Relaxed structures: Pnnm CaCl2(010) on P21/c As2Se3(010)

2 cells of CaCl2(010) on 1 of As2Se3(010), with [001] along [100]; the film is strained by +4.0% and −2.3% in the plane and −0.6% along its normal. The learned potential PET-MAD placed the film on the substrate, for up to three pairs of terminations. DFT then relaxed up to 6 Å on each side of the interface, with the rest of the substrate held and the rest of the film rigid, and the same atoms of each slab alone.

The interface (20 As, 12 Ca, 24 Cl and 30 Se atoms), relaxed in r2SCAN+rVV10:
86
Lattice="4.3063 0 0 -0.1093 12.1222 0 0 0 57.6" pbc="T T F"
Se 2.314 10.37 7.299
Se 2.379 4.961 7.454
As 3.853 12.05 8.148
As 3.94 3.297 8.29
Se 0.331 7.639 8.347
Se 2.532 1.573 9.287
As 1.745 9.346 9.382
As 1.745 6.024 9.5
Se 0.171 11.004 10.206
Se 0.216 4.325 10.383
Se 4.123 7.921 12.283
Se 4.177 1.185 12.568
As 2.615 6.195 13.13
As 2.608 2.859 13.349
Se 1.805 10.65 13.395
Se 4.013 4.589 14.355
As 0.4 8.92 14.402
As 0.517 0.134 14.62
Se 1.97 7.246 15.183
Se 2.025 1.86 15.467
Se 2.172 10.262 17.274
Se 2.227 4.877 17.558
As 3.68 11.988 18.121
As 3.797 3.203 18.34
Se 0.184 7.533 18.386
Se 2.391 1.472 19.346
As 1.589 9.264 19.393
As 1.582 5.927 19.611
Se 0.02 10.938 20.174
Se 0.074 4.201 20.459
Se 4.123 7.921 22.265
Se 4.177 1.185 22.549
As 2.615 6.195 23.112
As 2.608 2.859 23.331
Se 1.805 10.65 23.377
Se 4.013 4.589 24.337
As 0.4 8.92 24.384
As 0.517 0.134 24.602
Se 1.97 7.246 25.165
Se 2.025 1.86 25.449
Se 2.204 10.44 27.326
Se 2.227 4.886 27.485
As 3.845 0.001 28.237
Se 0.228 7.679 28.25
As 3.816 3.302 28.403
As 1.615 9.328 29.378
Se 2.451 1.573 29.463
As 1.602 6.064 29.468
Se 0.059 10.995 30.258
Se 0.091 4.425 30.45
Cl 0.72 7.678 32.07
Cl 0.763 1.729 32.502
Ca 2.899 6.337 33.09
Ca 2.925 0.299 33.187
Cl 0.68 10.782 33.979
Cl 0.753 4.904 34.088
Cl 2.867 7.86 35.271
Cl 2.918 1.706 35.449
Ca 0.763 3.21 36.257
Ca 0.71 9.29 36.264
Cl 2.914 4.595 37.306
Cl 2.859 10.656 37.306
Cl 0.788 1.566 38.404
Cl 0.733 7.628 38.404
Ca 2.947 0.189 39.461
Ca 2.892 6.25 39.461
Cl 0.744 4.871 40.519
Cl 0.689 10.932 40.519
Cl 2.925 1.839 41.621
Cl 2.87 7.9 41.621
Ca 0.766 3.217 42.678
Ca 0.711 9.279 42.678
Cl 2.914 4.595 43.737
Cl 2.859 10.656 43.737
Cl 0.788 1.566 44.834
Cl 0.733 7.628 44.834
Ca 2.946 0.194 45.882
Ca 2.891 6.256 45.882
Cl 0.74 4.821 46.877
Cl 0.685 10.882 46.877
Cl 2.92 1.736 48.107
Cl 2.866 7.798 48.107
Ca 0.766 3.284 49.079
Ca 0.711 9.345 49.079
Cl 2.918 4.295 50.321
Cl 2.864 10.356 50.321

The strained slab of Pnnm CaCl2(010) alone (12 Ca and 24 Cl atoms), relaxed in r2SCAN+rVV10:
36
Lattice="4.3063 0 0 -0.1093 12.1222 0 0 0 32" pbc="T T F"
Cl 0.797 1.281 6.789
Cl 0.748 7.306 6.754
Ca 2.949 0.231 7.997
Ca 2.898 6.288 7.987
Cl 0.691 10.792 8.947
Cl 0.748 4.735 8.955
Cl 2.923 1.757 10.203
Cl 2.867 7.822 10.189
Ca 0.762 3.2 11.183
Ca 0.709 9.258 11.178
Cl 2.914 4.566 12.231
Cl 2.859 10.627 12.231
Cl 0.788 1.538 13.328
Cl 0.734 7.599 13.328
Ca 2.947 0.16 14.385
Ca 2.892 6.221 14.385
Cl 0.744 4.842 15.444
Cl 0.689 10.903 15.444
Cl 2.925 1.81 16.546
Cl 2.87 7.871 16.546
Ca 0.766 3.189 17.602
Ca 0.711 9.25 17.602
Cl 2.914 4.566 18.661
Cl 2.859 10.627 18.661
Cl 0.788 1.538 19.758
Cl 0.734 7.599 19.758
Ca 2.946 0.166 20.807
Ca 2.891 6.227 20.807
Cl 0.74 4.792 21.802
Cl 0.685 10.853 21.802
Cl 2.92 1.708 23.032
Cl 2.866 7.769 23.032
Ca 0.766 3.255 24.003
Ca 0.711 9.316 24.003
Cl 2.918 4.266 25.246
Cl 2.864 10.327 25.246
